Relaxed structures from a DFT study of Pd on Zr's site in ZrO2 (P21/c)

They can include metastable forms and reference structures, such as a clean host or a free molecule. Learned potentials proposed many of the starting structures, and made any amorphous part.

A periodic cell (O96PdZr47), relaxed in HSE06:
144
Lattice="-4.2653 -10.3944 -5.2491 4.2653 -10.3944 5.2491 -11.1837 5.1972 5.2491" pbc="T T T"
Zr -3.372 -10.233 -3.739
O -4.932 -9.058 -2.761
O -4.472 -6.524 -2.5
O -4.498 -11.706 -2.444
O -2.586 -4.281 -1.856
O -2.6 -14.703 -1.83
O -7.756 -9.485 -1.839
O -2.606 -9.51 -1.831
Zr -6.06 -10.611 -1.509
Zr -6.03 -5.403 -1.52
Zr -3.811 -13.216 -1.096
Zr -8.948 -8.009 -1.096
Zr -3.802 -8.026 -1.114
O -2.102 -17.31 -0.79
O -7.267 -12.084 -0.769
O -2.097 -12.111 -0.789
O -12.391 -6.902 -0.783
O -7.245 -6.884 -0.781
O -2.105 -6.892 -0.795
O -0.234 -19.69 -0.18
O -5.38 -14.33 -0.118
O -0.217 -14.349 -0.122
O -10.508 -9.129 -0.124
O -5.374 -9.122 -0.123
O -0.25 -9.128 -0.125
O -0.226 -3.964 -0.12
O -10.535 -3.938 -0.122
O -5.345 -3.903 -0.14
O -4.931 -11.662 0.146
O -10.062 -6.462 0.121
O -4.917 -6.442 0.125
O -3.01 -3.449 0.728
O -3.047 -13.895 0.793
O -8.185 -8.7 0.79
O -3.054 -8.683 0.79
O -13.379 -3.506 0.789
O -8.189 -3.506 0.781
Zr -1.355 -17.994 1.102
Zr -6.496 -12.779 1.108
Zr -1.347 -12.779 1.1
Zr -11.63 -7.593 1.096
Zr -6.481 -7.567 1.102
Zr -1.357 -7.557 1.095
Zr -11.662 -2.386 1.09
Zr -6.482 -2.377 1.088
Zr -1.293 -2.323 1.089
Zr -4.245 -15.376 1.533
Zr 0.895 -15.384 1.524
Zr -9.393 -10.182 1.523
Zr -4.254 -10.172 1.529
Zr 0.831 -10.15 1.5
Zr -9.4 -4.981 1.526
Zr 0.898 -4.972 1.523
Zr -4.233 -4.934 1.496
Zr -4.246 0.217 1.525
O -2.533 -16.497 1.838
O -7.698 -11.303 1.849
O -2.542 -11.289 1.834
O -12.805 -6.097 1.844
O -2.542 -6.063 1.819
O -7.693 -0.901 1.832
O -2.544 -0.889 1.848
O -7.697 -6.104 1.85
O -5.819 -14.263 2.506
O -0.651 -14.243 2.5
O -10.962 -9.084 2.504
O -5.82 -9.058 2.508
O -0.675 -9.045 2.502
O -10.97 -3.866 2.502
O -5.817 -3.859 2.491
O -0.654 -3.84 2.503
O -5.821 1.337 2.501
O -5.372 -16.922 2.744
O -10.518 -11.775 2.735
O -0.216 -11.708 2.733
O -0.228 -6.52 2.75
O -10.521 -1.332 2.744
O -5.364 -1.33 2.739
O -5.368 -11.731 2.758
O -10.494 -6.546 2.752
O -5.359 -6.519 2.754
O -8.652 -14.688 3.388
O -3.481 -14.691 3.409
O -8.636 -9.5 3.418
O -3.488 -9.491 3.411
O 1.608 -9.504 3.405
O -8.635 -4.294 3.406
O -3.476 -4.263 3.381
O -8.637 0.906 3.406
Zr -6.94 -15.819 3.726
Zr -12.08 -10.633 3.717
Zr -6.944 -10.634 3.737
Zr -1.789 -10.612 3.729
Zr -12.088 -5.427 3.714
Zr -6.937 -5.42 3.726
Zr -1.79 -5.4 3.717
Zr -12.078 -0.221 3.725
Zr -6.942 -0.203 3.716
Zr 0.528 -13.157 4.122
Zr -4.694 -8.015 4.147
Zr -9.853 -2.819 4.141
Zr -4.699 -2.811 4.149
Zr -9.883 -13.27 4.166
Zr -4.695 -13.218 4.153
Zr -9.836 -8.023 4.152
Zr 0.444 -7.992 4.167
Zr -9.872 2.41 4.191
O 2.274 -11.982 4.403
O -8.157 -12.113 4.464
O -2.991 -12.089 4.46
O -8.141 -6.886 4.494
O -2.991 -6.882 4.457
O -8.151 -1.695 4.456
O -6.27 -9.131 5.138
O -1.127 -9.123 5.126
O -6.262 -3.939 5.128
O -10.967 -11.705 5.371
O -5.816 -11.666 5.376
O -0.648 -11.648 5.358
O -10.956 -6.463 5.372
O -5.805 -6.48 5.401
O -0.654 -6.463 5.372
O -10.956 -1.279 5.373
O -5.818 -1.263 5.364
O -10.781 3.745 5.573
O -9.08 -8.688 6.046
O -3.929 -8.697 6.026
O 1.196 -8.677 6.043
O -9.098 -3.512 6.021
O -3.937 -3.511 6.031
O -9.026 1.637 6.027
Zr -2.229 -7.581 6.346
Zr -7.405 -2.369 6.325
Zr -7.363 -7.606 6.364
Zr -5.127 -10.175 6.785
Zr -5.14 -4.99 6.779
O -8.581 -11.291 7.08
O -8.604 -6.091 7.086
O -3.452 -6.113 7.092
O -8.594 -0.92 7.096
O -6.808 -3.893 7.744
O -6.692 -9.042 7.76
O -6.309 -6.468 8.065
Pd -7.906 -5.3 8.705

A periodic cell (O96PdZr47, charge -1, net moment 1 μB), relaxed in HSE06:
144
Lattice="-4.2653 -10.3944 -5.2491 4.2653 -10.3944 5.2491 -11.1837 5.1972 5.2491" pbc="T T T"
Zr -3.378 -10.223 -3.758
O -4.936 -9.067 -2.764
O -4.5 -11.709 -2.451
O -4.472 -6.541 -2.509
O -2.601 -14.688 -1.837
O -7.759 -9.487 -1.838
O -2.607 -9.508 -1.842
O -2.612 -4.33 -1.84
Zr -6.056 -10.613 -1.516
Zr -6.029 -5.409 -1.53
Zr -3.815 -13.211 -1.102
Zr -8.949 -8.01 -1.098
Zr -3.803 -8.031 -1.117
O -2.101 -17.301 -0.795
O -7.258 -12.087 -0.777
O -2.1 -12.102 -0.788
O -12.388 -6.903 -0.791
O -7.245 -6.889 -0.787
O -2.1 -6.908 -0.796
O -0.217 -19.625 -0.175
O -5.379 -14.325 -0.121
O -0.218 -14.336 -0.123
O -10.512 -9.127 -0.123
O -5.377 -9.126 -0.126
O -0.237 -9.13 -0.122
O -0.226 -3.971 -0.12
O -10.526 -3.937 -0.121
O -5.378 -3.926 -0.127
O -4.928 -11.66 0.145
O -10.06 -6.462 0.124
O -4.915 -6.459 0.117
O -3.047 -13.893 0.789
O -8.186 -8.691 0.789
O -3.053 -8.695 0.785
O -13.359 -3.508 0.779
O -8.196 -3.496 0.788
O -3.046 -3.506 0.788
Zr -1.338 -18 1.084
Zr -6.495 -12.775 1.106
Zr -1.342 -12.778 1.104
Zr -11.638 -7.584 1.094
Zr -6.485 -7.57 1.097
Zr -1.354 -7.565 1.097
Zr -11.657 -2.386 1.089
Zr -6.485 -2.38 1.091
Zr -1.332 -2.34 1.071
Zr -4.238 -15.375 1.529
Zr 0.899 -15.38 1.523
Zr -9.399 -10.171 1.532
Zr -4.253 -10.174 1.53
Zr 0.854 -10.151 1.517
Zr -9.401 -4.978 1.528
Zr -4.253 -4.964 1.509
Zr 0.899 -4.967 1.52
Zr -4.248 0.221 1.523
O -2.531 -16.496 1.828
O -7.695 -11.291 1.844
O -2.55 -11.295 1.836
O -12.808 -6.092 1.84
O -7.693 -6.097 1.84
O -2.549 -6.09 1.832
O -7.693 -0.889 1.824
O -2.557 -0.891 1.852
O -5.81 -14.258 2.503
O -0.664 -14.261 2.489
O -10.962 -9.05 2.507
O -5.82 -9.058 2.505
O -0.7 -9.05 2.496
O -10.969 -3.86 2.504
O -5.82 -3.86 2.491
O -0.663 -3.855 2.505
O -5.823 1.339 2.501
O -5.356 -16.925 2.744
O -0.226 -11.72 2.74
O -0.222 -6.525 2.746
O -10.515 -1.33 2.747
O -5.369 -1.33 2.741
O -10.507 -11.686 2.753
O -5.368 -11.728 2.758
O -10.493 -6.528 2.756
O -5.365 -6.53 2.751
O -8.614 -14.687 3.402
O -3.482 -14.695 3.412
O -8.628 -9.482 3.416
O -3.494 -9.497 3.416
O 1.58 -9.491 3.407
O -8.636 -4.296 3.409
O -3.49 -4.291 3.405
O -8.644 0.911 3.406
Zr -6.933 -15.818 3.723
Zr -12.08 -10.617 3.723
Zr -6.939 -10.622 3.736
Zr -1.784 -10.617 3.727
Zr -12.088 -5.422 3.716
Zr -6.933 -5.416 3.726
Zr -1.786 -5.403 3.716
Zr -12.081 -0.224 3.726
Zr -6.947 -0.197 3.713
Zr -9.864 -13.25 4.139
Zr -9.844 -2.817 4.149
Zr -4.694 -2.814 4.142
Zr -4.693 -13.216 4.153
Zr 0.521 -13.181 4.155
Zr -9.834 -8.01 4.158
Zr -4.694 -8.015 4.153
Zr 0.444 -7.997 4.16
Zr -9.886 2.43 4.179
O -8.143 -1.693 4.441
O -8.144 -12.1 4.458
O -2.991 -12.095 4.458
O 2.192 -12.134 4.474
O -8.137 -6.883 4.489
O -2.987 -6.893 4.456
O -6.266 -9.128 5.139
O -1.126 -9.126 5.126
O -6.254 -3.934 5.097
O -10.96 -11.686 5.368
O -5.81 -11.662 5.376
O -0.66 -11.652 5.369
O -10.959 -6.462 5.375
O -5.803 -6.467 5.386
O -0.658 -6.455 5.37
O -10.954 -1.281 5.374
O -5.807 -1.255 5.365
O -10.802 3.759 5.556
O -3.933 -8.689 6.034
O 1.198 -8.676 6.044
O -9.078 -3.504 6.031
O -3.924 -3.499 6.024
O -9.034 1.651 6.025
O -9.078 -8.687 6.05
Zr -2.229 -7.574 6.347
Zr -7.377 -2.348 6.331
Zr -7.362 -7.575 6.378
Zr -5.134 -10.168 6.788
Zr -5.136 -4.969 6.777
O -8.574 -11.293 7.076
O -8.617 -6.104 7.08
O -3.426 -6.098 7.086
O -8.587 -0.906 7.093
O -6.627 -3.755 7.674
O -6.708 -9.041 7.763
O -6.263 -6.472 8.024
Pd -7.902 -5.277 8.712

A periodic cell (O96PdZr47, charge -2), relaxed in HSE06:
144
Lattice="-4.2653 -10.3944 -5.2491 4.2653 -10.3944 5.2491 -11.1837 5.1972 5.2491" pbc="T T T"
Zr -3.358 -10.151 -3.716
O -4.95 -9.071 -2.732
O -4.496 -11.729 -2.498
O -4.488 -6.554 -2.509
O -2.62 -14.686 -1.832
O -7.773 -9.519 -1.816
O -2.607 -9.5 -1.831
O -2.661 -4.394 -1.809
Zr -6.054 -10.624 -1.525
Zr -6.051 -5.42 -1.535
Zr -3.817 -13.204 -1.102
Zr -8.965 -8.018 -1.097
Zr -3.807 -8.019 -1.09
O -2.096 -17.298 -0.798
O -7.251 -12.11 -0.797
O -2.112 -12.084 -0.791
O -12.384 -6.91 -0.807
O -7.238 -6.924 -0.812
O -2.088 -6.937 -0.792
O -0.174 -19.383 -0.07
O -5.38 -14.328 -0.131
O -0.247 -14.309 -0.126
O -10.535 -9.133 -0.118
O -5.384 -9.138 -0.114
O -0.22 -9.133 -0.117
O -5.405 -3.952 -0.117
O -10.511 -3.939 -0.122
O -0.236 -3.941 -0.12
O -4.93 -11.66 0.125
O -10.063 -6.465 0.123
O -4.915 -6.473 0.107
O -3.06 -13.872 0.794
O -8.207 -8.675 0.802
O -3.053 -8.698 0.802
O -13.309 -3.514 0.779
O -8.208 -3.469 0.813
O -3.079 -3.514 0.809
Zr -1.332 -17.958 1.101
Zr -6.515 -12.787 1.094
Zr -1.333 -12.767 1.089
Zr -11.66 -7.571 1.09
Zr -6.492 -7.582 1.091
Zr -1.318 -7.602 1.106
Zr -11.637 -2.384 1.095
Zr -6.488 -2.376 1.1
Zr -1.373 -2.403 1.082
Zr -4.252 -15.366 1.521
Zr 0.909 -15.371 1.514
Zr -9.413 -10.172 1.533
Zr -4.253 -10.183 1.534
Zr -9.402 -4.979 1.526
Zr -4.257 -5 1.525
Zr 0.907 -4.963 1.513
Zr -4.258 0.222 1.532
Zr 1.016 -10.219 1.582
O -2.534 -16.448 1.818
O -7.691 -11.281 1.823
O -2.545 -11.289 1.834
O -12.84 -6.085 1.839
O -7.672 -6.061 1.79
O -2.534 -6.104 1.824
O -7.689 -0.875 1.819
O -2.583 -0.926 1.847
O -0.683 -14.269 2.491
O -5.807 -14.248 2.502
O -5.824 -9.061 2.502
O -0.678 -9.056 2.525
O -10.972 -9.03 2.506
O -10.97 -3.864 2.506
O -5.818 -3.867 2.497
O -0.682 -3.865 2.495
O -5.829 1.34 2.512
O -5.335 -16.931 2.749
O -0.22 -11.753 2.736
O -10.506 -6.517 2.744
O -5.355 -6.546 2.712
O -0.204 -6.533 2.743
O -5.378 -1.337 2.745
O -10.507 -11.654 2.762
O -5.366 -11.727 2.752
O -10.507 -1.346 2.75
O -8.604 -14.704 3.421
O -3.498 -14.704 3.43
O -8.65 -9.519 3.418
O -3.496 -9.516 3.423
O -8.659 -4.33 3.44
O -3.497 -4.325 3.415
O -8.661 0.903 3.415
O 1.578 -9.591 3.532
Zr -6.928 -15.815 3.712
Zr -12.084 -10.598 3.731
Zr -6.936 -10.614 3.726
Zr -1.764 -10.607 3.714
Zr -12.066 -5.412 3.736
Zr -6.93 -5.427 3.713
Zr -1.779 -5.427 3.714
Zr -12.086 -0.226 3.726
Zr -6.952 -0.214 3.72
Zr -9.838 -13.225 4.104
Zr 0.444 -13.24 4.14
Zr -4.698 -8.015 4.148
Zr -9.89 2.432 4.095
Zr -4.688 -13.205 4.154
Zr -9.828 -8.006 4.154
Zr 0.459 -8.03 4.158
Zr -9.841 -2.821 4.166
Zr -4.698 -2.837 4.157
O 2.18 -12.301 4.382
O -8.118 -12.103 4.449
O -8.082 -6.976 4.364
O -2.97 -6.924 4.437
O -8.129 -1.711 4.434
O -2.972 -12.105 4.453
Pd 3.077 -10.563 4.463
O -6.246 -9.146 5.126
O -1.123 -9.138 5.143
O -6.278 -3.934 5.099
O -5.791 -6.446 5.292
O -5.797 -11.662 5.375
O -0.649 -11.664 5.366
O -10.952 -11.621 5.369
O -10.959 -6.464 5.361
O -0.658 -6.453 5.369
O -10.953 -1.262 5.37
O -5.798 -1.26 5.369
O -10.936 3.936 5.402
O -9.088 -8.704 6.04
O -3.939 -8.677 6.044
O -3.929 -3.5 6.023
O -9.1 1.732 6.042
O 1.187 -8.647 6.095
O -9.099 -3.432 6.087
Zr -2.23 -7.566 6.348
Zr -7.351 -7.543 6.362
Zr -7.356 -2.372 6.361
Zr -5.146 -10.165 6.782
Zr -5.188 -5.005 6.806
O -8.554 -6.094 6.859
O -8.574 -11.306 7.078
O -3.364 -6.049 7.052
O -8.56 -0.857 7.074
O -6.552 -3.719 7.676
O -6.755 -9.104 7.759
O -6.031 -6.659 7.83

A periodic cell (O96PdZr47), relaxed in DD-r2SCAN (20.6% exact exchange):
144
Lattice="-4.2734 -10.3983 -5.2344 4.2734 -10.3983 5.2344 -11.1317 5.1992 5.2344" pbc="T T T"
Zr -3.382 -10.24 -3.728
O -4.939 -9.062 -2.744
O -4.462 -6.532 -2.5
O -4.49 -11.714 -2.444
O -2.619 -14.734 -1.803
O -7.76 -9.513 -1.814
O -2.625 -9.537 -1.805
O -2.603 -4.304 -1.83
Zr -6.048 -10.612 -1.503
Zr -6.019 -5.403 -1.517
Zr -3.807 -13.217 -1.091
Zr -8.93 -8.009 -1.093
Zr -3.799 -8.024 -1.108
O -2.083 -17.343 -0.807
O -7.235 -12.112 -0.783
O -2.078 -12.14 -0.806
O -12.345 -6.928 -0.8
O -7.213 -6.911 -0.798
O -2.087 -6.919 -0.811
O -0.247 -19.696 -0.169
O -0.226 -14.355 -0.115
O -5.374 -14.339 -0.11
O -10.488 -9.136 -0.117
O -5.368 -9.13 -0.115
O -0.259 -9.134 -0.118
O -0.235 -3.966 -0.113
O -10.515 -3.943 -0.115
O -5.34 -3.909 -0.133
O -4.91 -11.667 0.14
O -10.028 -6.464 0.115
O -4.897 -6.445 0.118
O -3.014 -3.435 0.743
O -3.054 -13.878 0.812
O -8.177 -8.682 0.808
O -3.06 -8.665 0.81
O -13.358 -3.485 0.808
O -8.181 -3.487 0.798
Zr -1.344 -18.011 1.097
Zr -6.474 -12.79 1.106
Zr -1.339 -12.79 1.097
Zr -11.594 -7.601 1.094
Zr -6.46 -7.576 1.1
Zr -1.349 -7.567 1.093
Zr -11.626 -2.393 1.088
Zr -6.461 -2.386 1.086
Zr -1.286 -2.329 1.086
Zr -4.229 -15.39 1.529
Zr 0.895 -15.395 1.52
Zr -9.364 -10.192 1.52
Zr -4.239 -10.183 1.526
Zr 0.832 -10.16 1.497
Zr -9.371 -4.989 1.522
Zr 0.897 -4.98 1.52
Zr -4.218 -4.944 1.494
Zr -4.231 0.21 1.521
O -2.503 -16.483 1.812
O -7.654 -11.285 1.826
O -2.512 -11.27 1.808
O -12.75 -6.077 1.819
O -7.654 -6.086 1.827
O -2.511 -6.045 1.796
O -7.649 -0.88 1.807
O -2.518 -0.872 1.829
O -5.801 -14.269 2.506
O -0.649 -14.248 2.5
O -10.931 -9.085 2.504
O -5.804 -9.06 2.509
O -0.669 -9.049 2.503
O -10.939 -3.867 2.501
O -5.8 -3.86 2.492
O -0.651 -3.841 2.502
O -5.804 1.338 2.5
O -5.34 -16.932 2.731
O -10.471 -11.78 2.723
O -5.336 -11.739 2.744
O -0.2 -11.717 2.721
O -10.449 -6.55 2.739
O -5.326 -6.524 2.74
O -0.211 -6.528 2.737
O -10.475 -1.336 2.731
O -5.333 -1.335 2.727
O -8.631 -14.716 3.399
O -3.476 -14.722 3.42
O -8.617 -9.525 3.429
O -3.484 -9.519 3.422
O 1.607 -9.529 3.413
O -8.615 -4.318 3.416
O -3.471 -4.288 3.392
O -8.617 0.882 3.415
Zr -6.906 -15.821 3.716
Zr -12.032 -10.632 3.709
Zr -6.911 -10.633 3.727
Zr -1.77 -10.613 3.719
Zr -12.041 -5.424 3.704
Zr -6.902 -5.417 3.716
Zr -1.769 -5.399 3.707
Zr -12.03 -0.216 3.716
Zr -6.908 -0.2 3.707
Zr -4.669 -13.22 4.142
Zr 0.537 -13.16 4.112
Zr -9.796 -8.021 4.142
Zr -4.668 -8.014 4.137
Zr -9.812 -2.817 4.129
Zr -4.672 -2.808 4.139
Zr -9.842 -13.27 4.154
Zr 0.458 -7.992 4.155
Zr -9.829 2.414 4.176
O -8.103 -12.14 4.433
O -2.951 -12.119 4.428
O 2.291 -12.002 4.377
O -2.951 -6.908 4.425
O -8.096 -1.719 4.426
O -8.088 -6.908 4.467
O -6.242 -9.138 5.13
O -1.111 -9.13 5.117
O -6.234 -3.944 5.121
O -0.621 -11.653 5.339
O -5.775 -1.263 5.345
O -10.91 -11.704 5.35
O -5.774 -11.671 5.355
O -10.899 -6.463 5.352
O -5.764 -6.481 5.381
O -0.626 -6.465 5.351
O -10.898 -1.277 5.353
O -10.73 3.754 5.545
O -9.05 -8.668 6.049
O -3.913 -8.679 6.029
O 1.198 -8.661 6.045
O -9.064 -3.495 6.023
O -3.922 -3.491 6.036
O -8.994 1.657 6.029
Zr -7.319 -7.615 6.349
Zr -2.199 -7.59 6.33
Zr -7.359 -2.376 6.309
Zr -5.089 -10.186 6.766
Zr -5.105 -4.997 6.764
O -8.513 -11.272 7.041
O -8.54 -6.076 7.056
O -3.4 -6.093 7.054
O -8.528 -0.9 7.059
O -6.652 -9.046 7.745
O -6.767 -3.89 7.731
O -6.255 -6.473 8.037
Pd -7.852 -5.304 8.685

A periodic cell (O96PdZr47, charge -1, net moment 1 μB), relaxed in DD-r2SCAN (20.6% exact exchange):
144
Lattice="-4.2734 -10.3983 -5.2344 4.2734 -10.3983 5.2344 -11.1317 5.1992 5.2344" pbc="T T T"
Zr -3.386 -10.231 -3.746
O -4.942 -9.07 -2.747
O -4.49 -11.717 -2.451
O -4.463 -6.548 -2.507
O -2.621 -14.719 -1.809
O -7.763 -9.516 -1.811
O -2.625 -9.536 -1.814
O -2.631 -4.357 -1.811
Zr -6.044 -10.614 -1.511
Zr -6.018 -5.408 -1.526
Zr -3.811 -13.212 -1.098
Zr -8.931 -8.009 -1.094
Zr -3.799 -8.029 -1.112
O -2.081 -17.334 -0.813
O -7.225 -12.117 -0.793
O -2.081 -12.131 -0.805
O -12.341 -6.931 -0.808
O -7.211 -6.917 -0.804
O -2.08 -6.936 -0.813
O -0.229 -19.632 -0.163
O -5.372 -14.334 -0.113
O -0.227 -14.343 -0.115
O -10.491 -9.135 -0.115
O -5.371 -9.134 -0.117
O -0.245 -9.137 -0.114
O -0.233 -3.974 -0.112
O -10.506 -3.942 -0.113
O -5.372 -3.933 -0.119
O -4.907 -11.664 0.138
O -10.025 -6.463 0.118
O -4.894 -6.462 0.112
O -3.054 -13.874 0.809
O -8.178 -8.672 0.808
O -3.06 -8.675 0.805
O -13.337 -3.486 0.799
O -8.188 -3.476 0.806
O -3.054 -3.482 0.807
Zr -1.328 -18.016 1.081
Zr -6.472 -12.786 1.104
Zr -1.333 -12.789 1.102
Zr -11.601 -7.593 1.093
Zr -6.462 -7.58 1.095
Zr -1.346 -7.575 1.095
Zr -11.62 -2.393 1.088
Zr -6.462 -2.388 1.089
Zr -1.324 -2.346 1.068
Zr -4.222 -15.388 1.525
Zr 0.899 -15.393 1.52
Zr -9.369 -10.181 1.528
Zr -4.238 -10.184 1.527
Zr 0.855 -10.162 1.515
Zr -9.371 -4.987 1.525
Zr -4.237 -4.972 1.506
Zr 0.899 -4.976 1.517
Zr -4.233 0.214 1.52
O -2.501 -16.481 1.803
O -7.65 -11.272 1.82
O -2.519 -11.275 1.812
O -12.751 -6.072 1.815
O -7.649 -6.078 1.817
O -2.518 -6.069 1.806
O -7.648 -0.868 1.799
O -2.528 -0.871 1.829
O -5.792 -14.263 2.504
O -0.661 -14.265 2.49
O -10.93 -9.054 2.507
O -5.803 -9.06 2.507
O -0.694 -9.053 2.498
O -10.937 -3.861 2.504
O -5.803 -3.861 2.492
O -0.66 -3.855 2.504
O -5.805 1.341 2.501
O -5.324 -16.935 2.731
O -10.46 -11.693 2.74
O -5.336 -11.736 2.745
O -0.209 -11.728 2.728
O -10.448 -6.534 2.743
O -5.333 -6.535 2.739
O -0.205 -6.532 2.734
O -10.468 -1.335 2.734
O -5.337 -1.335 2.729
O -8.594 -14.716 3.415
O -3.477 -14.727 3.423
O -8.608 -9.508 3.428
O -3.489 -9.526 3.428
O 1.577 -9.519 3.418
O -8.616 -4.321 3.42
O -3.486 -4.319 3.417
O -8.624 0.886 3.417
Zr -6.899 -15.82 3.714
Zr -12.032 -10.617 3.714
Zr -6.905 -10.622 3.727
Zr -1.765 -10.617 3.718
Zr -12.04 -5.42 3.707
Zr -6.899 -5.414 3.718
Zr -1.767 -5.401 3.707
Zr -12.032 -0.22 3.718
Zr -6.912 -0.195 3.704
Zr -9.824 -13.249 4.129
Zr -4.666 -13.218 4.142
Zr 0.532 -13.183 4.144
Zr -9.793 -8.009 4.148
Zr -4.667 -8.014 4.143
Zr 0.458 -7.998 4.149
Zr -9.802 -2.815 4.138
Zr -4.667 -2.812 4.133
Zr -9.842 2.433 4.166
O 2.217 -12.16 4.442
O -8.088 -12.129 4.427
O -2.949 -12.125 4.426
O -2.945 -6.92 4.424
O -8.086 -1.718 4.41
O -8.083 -6.907 4.461
O -6.238 -9.135 5.132
O -1.111 -9.133 5.119
O -6.226 -3.939 5.092
O -10.902 -11.687 5.348
O -0.631 -11.656 5.349
O -0.63 -6.457 5.35
O -5.763 -1.256 5.346
O -5.767 -11.666 5.355
O -10.901 -6.463 5.355
O -5.76 -6.469 5.367
O -10.896 -1.28 5.354
O -10.749 3.768 5.528
O -3.917 -8.67 6.038
O 1.2 -8.658 6.048
O -9.045 -3.486 6.033
O -3.908 -3.478 6.029
O -9.001 1.671 6.029
O -9.048 -8.669 6.055
Zr -2.198 -7.583 6.331
Zr -7.33 -2.357 6.315
Zr -7.318 -7.585 6.363
Zr -5.096 -10.18 6.769
Zr -5.1 -4.977 6.762
O -8.506 -11.273 7.037
O -8.551 -6.086 7.046
O -3.374 -6.077 7.047
O -8.52 -0.885 7.056
O -6.667 -9.045 7.749
O -6.588 -3.756 7.663
O -6.21 -6.478 7.999
Pd -7.848 -5.282 8.694

A periodic cell (O96PdZr47, charge -2), relaxed in DD-r2SCAN (20.6% exact exchange):
144
Lattice="-4.2734 -10.3983 -5.2344 4.2734 -10.3983 5.2344 -11.1317 5.1992 5.2344" pbc="T T T"
Zr -3.365 -10.158 -3.705
O -4.955 -9.07 -2.717
O -4.486 -11.733 -2.497
O -4.479 -6.556 -2.507
O -2.64 -14.716 -1.802
O -7.775 -9.542 -1.789
O -2.627 -9.529 -1.801
O -2.681 -4.418 -1.778
Zr -6.043 -10.622 -1.518
Zr -6.039 -5.415 -1.527
Zr -3.813 -13.202 -1.097
Zr -8.945 -8.013 -1.092
Zr -3.803 -8.016 -1.086
O -2.077 -17.326 -0.815
O -7.219 -12.136 -0.81
O -2.092 -12.113 -0.808
O -2.068 -6.965 -0.812
O -12.336 -6.937 -0.822
O -7.205 -6.947 -0.826
O -0.182 -19.397 -0.064
O -5.373 -14.334 -0.121
O -0.252 -14.317 -0.116
O -10.513 -9.137 -0.108
O -5.378 -9.142 -0.105
O -0.227 -9.139 -0.107
O -5.397 -3.953 -0.108
O -10.49 -3.94 -0.113
O -0.244 -3.944 -0.109
O -4.909 -11.661 0.12
O -10.028 -6.462 0.118
O -4.895 -6.47 0.103
O -3.066 -13.851 0.815
O -8.2 -8.65 0.825
O -3.061 -8.673 0.823
O -13.289 -3.485 0.805
O -3.084 -3.483 0.827
O -8.201 -3.444 0.835
Zr -1.324 -17.97 1.1
Zr -6.492 -12.795 1.094
Zr -1.324 -12.774 1.089
Zr -11.622 -7.577 1.09
Zr -6.469 -7.586 1.093
Zr -1.31 -7.607 1.105
Zr -11.598 -2.387 1.094
Zr -6.465 -2.38 1.099
Zr -1.362 -2.405 1.08
Zr -4.237 -15.376 1.519
Zr 0.909 -15.38 1.514
Zr -9.382 -10.179 1.531
Zr -4.238 -10.19 1.531
Zr -9.372 -4.984 1.524
Zr -4.24 -5.002 1.522
Zr 0.907 -4.969 1.512
Zr -4.243 0.219 1.529
Zr 1.019 -10.222 1.573
O -2.505 -16.432 1.796
O -7.645 -11.258 1.8
O -2.514 -11.266 1.809
O -12.779 -6.059 1.815
O -2.503 -6.077 1.798
O -7.626 -6.034 1.768
O -2.555 -0.905 1.828
O -7.643 -0.849 1.796
O -5.789 -14.25 2.504
O -0.68 -14.268 2.495
O -5.806 -9.06 2.505
O -0.675 -9.053 2.525
O -10.939 -9.029 2.508
O -10.937 -3.861 2.508
O -5.801 -3.865 2.5
O -0.68 -3.86 2.497
O -5.81 1.345 2.513
O -5.305 -16.937 2.736
O -0.199 -11.755 2.722
O -10.463 -11.661 2.75
O -5.334 -11.732 2.74
O -10.459 -6.521 2.732
O -5.323 -6.547 2.703
O -0.187 -6.535 2.73
O -10.461 -1.346 2.738
O -5.345 -1.337 2.734
O -8.588 -14.732 3.438
O -3.493 -14.733 3.444
O -8.635 -9.551 3.437
O -3.491 -9.541 3.436
O -3.49 -4.345 3.426
O -8.639 0.881 3.429
O 1.573 -9.611 3.53
O -8.641 -4.357 3.457
Zr -6.896 -15.814 3.704
Zr -12.035 -10.595 3.722
Zr -6.903 -10.612 3.72
Zr -1.745 -10.603 3.706
Zr -12.017 -5.407 3.728
Zr -6.898 -5.423 3.71
Zr -1.76 -5.421 3.707
Zr -12.039 -0.219 3.718
Zr -6.916 -0.208 3.713
Zr -9.801 -13.223 4.098
Zr -4.661 -13.203 4.144
Zr 0.458 -13.234 4.129
Zr -9.785 -8.001 4.144
Zr -4.671 -8.011 4.139
Zr 0.475 -8.028 4.145
Zr -4.673 -2.832 4.149
Zr -9.848 2.438 4.09
Zr -9.8 -2.813 4.156
O 2.212 -12.322 4.339
O -8.019 -7.012 4.325
O -8.06 -12.132 4.418
O -2.93 -12.133 4.421
Pd 3.086 -10.572 4.438
O -2.93 -6.946 4.407
O -8.071 -1.735 4.401
O -6.218 -9.148 5.123
O -1.107 -9.141 5.136
O -6.25 -3.935 5.097
O -0.619 -11.664 5.345
O -10.893 -11.624 5.35
O -10.9 -6.464 5.341
O -0.629 -6.453 5.35
O -5.748 -6.445 5.278
O -10.897 -1.258 5.35
O -5.753 -11.661 5.355
O -5.756 -1.256 5.351
O -10.878 3.941 5.38
O -3.921 -8.656 6.048
O -3.914 -3.478 6.03
O -9.061 -8.67 6.054
O 1.196 -8.634 6.091
O -9.076 -3.396 6.093
O -9.071 1.759 6.052
Zr -2.201 -7.57 6.333
Zr -7.306 -7.549 6.348
Zr -7.313 -2.377 6.347
Zr -5.107 -10.172 6.765
O -8.465 -6.041 6.79
Zr -5.157 -5.008 6.795
O -8.505 -11.279 7.037
O -3.32 -6.029 7.018
O -8.492 -0.827 7.034
O -6.712 -9.102 7.747
O -6.52 -3.719 7.669
O -5.988 -6.662 7.814
